Relaxed surfaces of SrCaNiP2O8 (P-1)

Miller indices refer to the conventional cell with roughly a = 5.7 Å, b = 6.9 Å, c = 9.4 Å, alpha = 109.4°, beta = 101.9°, gamma = 98.5°. A slab's termination, or an adsorbate's site, needn't be the most stable one. Unless it was free, the lattice is the bulk crystal's, which may come from another functional.

A (01-1) slab (8 Ca, 8 Ni, 64 O, 16 P and 8 Sr atoms), relaxed in r2SCAN+U:
104
Lattice="9.5866 0 0 -3.3272 10.7519 0 0 0 26.8365" pbc="T T F"
O 0.692 2.297 7.74
O -0.972 7.673 7.74
O -0.487 4.632 7.829
O -2.15 10.008 7.829
O 5.478 0.572 8.296
O 3.815 5.948 8.296
O 4.278 3.4 8.388
O 2.614 8.776 8.388
Ni -0.128 0.672 8.616
P 0.145 3.461 8.616
Ni -1.791 6.048 8.616
P -1.519 8.837 8.616
Sr 3.011 1.231 8.7
Ca 6.43 2.617 8.713
O 6.125 4.978 8.682
Sr 1.347 6.607 8.7
Ca 4.766 7.993 8.713
O 4.461 10.354 8.682
P 4.583 4.795 8.956
P 2.919 10.171 8.956
O 8.579 2.755 9.436
O 6.916 8.131 9.436
O 1.258 4.001 9.516
O -0.406 9.376 9.516
O 1.082 0.879 10.146
O -0.582 6.255 10.146
O 4.304 4.807 10.469
O 2.64 10.183 10.469
O 3.903 1.331 11.1
O 6.091 2.681 11.067
O 2.24 6.707 11.1
O 4.427 8.057 11.067
O 8.623 0.471 11.468
O 6.959 5.847 11.468
P 0.577 0.66 11.58
P -1.086 6.036 11.58
Ca 8.254 2.808 11.781
Sr 2.087 4.183 11.831
Ca 6.591 8.184 11.781
Sr 0.424 9.559 11.831
P 5.008 1.958 11.921
P 3.344 7.334 11.921
Ni 5.432 4.764 12.106
Ni 3.769 10.14 12.106
O -0.399 4.832 12.21
O -2.062 10.208 12.21
O 0.772 1.955 12.399
O -0.892 7.331 12.399
O 5.718 0.893 12.823
O 4.41 3.101 12.811
O 4.055 6.269 12.823
O 2.747 8.477 12.811
O 7.656 2.689 14.025
O 6.348 4.897 14.013
O 5.993 8.065 14.025
O 4.684 10.273 14.013
O 1.708 3.835 14.438
O 0.044 9.211 14.438
O 2.878 0.957 14.627
O 1.215 6.333 14.627
Ni 6.634 1.026 14.731
Ni 4.97 6.402 14.731
P 7.058 3.831 14.915
P 5.395 9.208 14.915
Sr 0.393 1.607 15.006
Sr -1.271 6.983 15.006
Ca 3.812 2.981 15.055
Ca 2.148 8.357 15.055
P 1.902 5.13 15.257
P 0.239 10.506 15.257
O 3.443 5.319 15.369
O 1.78 10.695 15.369
O 8.163 4.459 15.736
O 6.499 9.835 15.736
O 5.976 3.109 15.77
O 4.312 8.485 15.77
O 7.762 0.983 16.367
O 6.099 6.359 16.367
O 1.398 4.911 16.69
O -0.266 10.287 16.69
O 1.222 1.79 17.32
O -0.442 7.165 17.321
O 3.487 3.035 17.401
O 1.823 8.411 17.401
P 7.483 0.995 17.881
P 5.82 6.371 17.881
Ca 5.636 3.173 18.124
Sr -0.531 4.558 18.136
Ca 3.973 8.549 18.124
Sr -2.195 9.935 18.136
O 5.942 0.812 18.155
P 2.335 2.329 18.22
Ni 2.607 5.118 18.22
O 4.278 6.188 18.155
P 0.671 7.705 18.221
Ni 0.944 10.494 18.22
O 7.788 2.39 18.448
O 6.125 7.766 18.448
O 6.588 5.218 18.541
O 4.924 10.594 18.541
O 2.966 1.158 19.007
O 1.303 6.534 19.007
O 1.788 3.493 19.096
O 0.124 8.869 19.097

A (001) slab (8 Ca, 8 Ni, 64 O, 16 P and 8 Sr atoms), relaxed in r2SCAN+U:
104
Lattice="8.2089 0 0 -1.8674 9.2984 0 0 0 31.3901" pbc="T T F"
O 7.721 0.939 7.915
O 2.684 5.588 7.915
O 5.199 0.302 8.039
O 0.161 4.951 8.038
O 2.047 2.518 8.056
Ni 0.002 2.962 8.074
O 5.217 7.167 8.055
Ni 3.173 7.611 8.074
O 6.108 2.7 8.252
O 1.07 7.35 8.252
Ca 4.121 3.853 8.364
Ca -0.917 8.502 8.364
P 6.335 1.182 8.593
P 1.297 5.831 8.592
P 1.974 2.19 9.577
P 5.145 6.839 9.578
O 2.023 0.673 9.861
O 5.194 5.322 9.861
O 0.573 2.688 10.02
O 3.744 7.337 10.02
O 6.416 0.996 10.108
O 1.378 5.645 10.108
O 3.159 2.905 10.24
O 6.33 7.555 10.24
Sr -0.756 4.617 10.947
Sr 2.414 9.266 10.947
Sr -0.023 0.381 11.813
Sr 3.147 5.03 11.812
O 5.535 3.793 12.455
O 0.497 8.442 12.455
O 1.036 3.803 12.584
O 4.207 8.452 12.584
O 4.239 1.638 12.843
O -0.799 6.287 12.843
O 6.692 1.77 13.426
P 5.36 2.539 13.356
O 1.654 6.419 13.426
P 0.322 7.188 13.356
O 1.227 1.757 14.026
P 1.161 3.318 14.006
O 4.397 6.406 14.026
P 4.332 7.967 14.006
Ca 3.06 0.429 14.334
Ca 6.231 5.078 14.334
O 2.417 3.945 14.693
O 5.588 8.594 14.693
O 5.043 3.109 14.763
O 0.004 7.758 14.763
O -0.088 3.639 14.884
O 3.083 8.288 14.884
Ni 7.696 1.394 15.147
Ni 2.658 6.043 15.147
Ni 3.684 3.255 16.243
Ni -1.354 7.905 16.243
O 3.259 1.011 16.506
O 6.43 5.66 16.506
O 6.337 1.54 16.627
O 1.299 6.189 16.627
O 0.754 0.704 16.697
O 3.925 5.353 16.698
Ca 0.111 4.22 17.056
Ca 3.281 8.869 17.056
P 2.01 1.331 17.384
O 1.944 2.892 17.364
P 5.18 5.98 17.384
O 5.115 7.542 17.364
P 6.019 2.111 18.034
O 4.687 2.879 17.964
P 0.981 6.76 18.034
O -0.351 7.529 17.964
O 7.141 3.011 18.548
O 2.103 7.66 18.547
O 2.134 0.846 18.806
O 5.305 5.495 18.806
O 5.844 0.857 18.935
O 0.806 5.506 18.935
Sr 3.194 4.269 19.578
Sr 6.365 8.918 19.578
Sr 3.927 0.032 20.443
Sr 7.098 4.681 20.443
O 0.012 1.744 21.15
O 3.182 6.393 21.15
O 4.964 3.654 21.282
O -0.074 8.303 21.282
O 2.598 1.962 21.37
O 5.768 6.611 21.371
O 1.148 3.976 21.529
O 4.319 8.626 21.529
P 1.197 2.459 21.813
P 4.367 7.108 21.813
P 5.045 3.467 22.798
P 0.007 8.117 22.798
Ca 7.258 0.796 23.026
Ca 2.22 5.445 23.026
O 5.272 1.949 23.139
O 0.233 6.598 23.139
Ni 3.169 1.688 23.316
O 1.124 2.132 23.335
Ni 6.339 6.337 23.316
O 4.295 6.781 23.335
O 6.181 4.348 23.352
O 1.142 8.997 23.351
O 3.658 3.71 23.475
O -1.38 8.359 23.475
